Relaxed structures: Fm-3m Al(111) on P-3m1 CaMg2Bi2(0001)

3 cells of Al(111) on 1 of CaMg2Bi2(0001), with [11-2] along [11-20]; the film is strained by −2.8% and −2.8% in the plane and +2.3% along its normal. The learned potential PET-MAD placed the film on the substrate, for up to three pairs of terminations. DFT then relaxed up to 6 Å on each side of the interface, with the rest of the substrate held and the rest of the film rigid, and the same atoms of each slab alone.

The interface (Al18Bi6Ca3Mg6), relaxed in r2SCAN+rVV10:
33
Lattice="4.7341 0 0 -2.367 4.0998 0 0 0 50.4" pbc="T T F"
Mg 2.366 1.37 7.641
Bi 0.001 2.736 8.261
Ca 0.005 0.002 10.229
Bi 2.367 1.367 12.089
Mg 0 2.733 13.082
Mg 2.367 1.367 15.051
Bi 0 2.733 16.044
Ca 0 0 17.892
Bi 2.367 1.367 19.74
Mg 0 2.733 20.733
Mg 2.367 1.367 22.702
Bi 0 2.732 23.706
Ca 2.367 4.098 25.544
Bi 2.368 1.362 27.407
Mg 0 2.731 28.341
Al 2.393 1.32 30.482
Al 2.383 4.054 30.982
Al 0.025 2.686 31.105
Al 1.612 0 33.304
Al 3.957 1.324 33.311
Al 1.627 2.696 33.313
Al 0.815 1.332 35.668
Al -1.552 2.699 35.668
Al 0.815 4.065 35.668
Al 2.393 1.332 38.018
Al 0.026 2.699 38.018
Al -2.341 4.065 38.018
Al -0.758 1.327 40.371
Al 1.609 2.693 40.371
Al -0.758 4.06 40.371
Al 0.82 1.323 42.74
Al -1.547 2.69 42.74
Al 0.82 4.057 42.74

The strained slab of Fm-3m Al(111) alone (Al18), relaxed in r2SCAN+rVV10:
18
Lattice="4.7341 0 0 -2.367 4.0998 0 0 0 25.6" pbc="T T F"
Al 2.397 1.32 6.907
Al 0.029 2.686 6.906
Al -2.338 4.053 6.906
Al -0.753 1.317 9.269
Al 1.615 2.685 9.27
Al -0.753 4.051 9.27
Al 0.822 1.319 11.622
Al -1.545 2.686 11.622
Al 0.823 4.053 11.622
Al 2.401 1.319 13.972
Al 0.033 2.686 13.972
Al -2.334 4.053 13.972
Al -0.751 1.314 16.325
Al 1.616 2.681 16.325
Al -0.751 4.047 16.325
Al 0.827 1.311 18.694
Al -1.54 2.677 18.694
Al 0.828 4.044 18.694
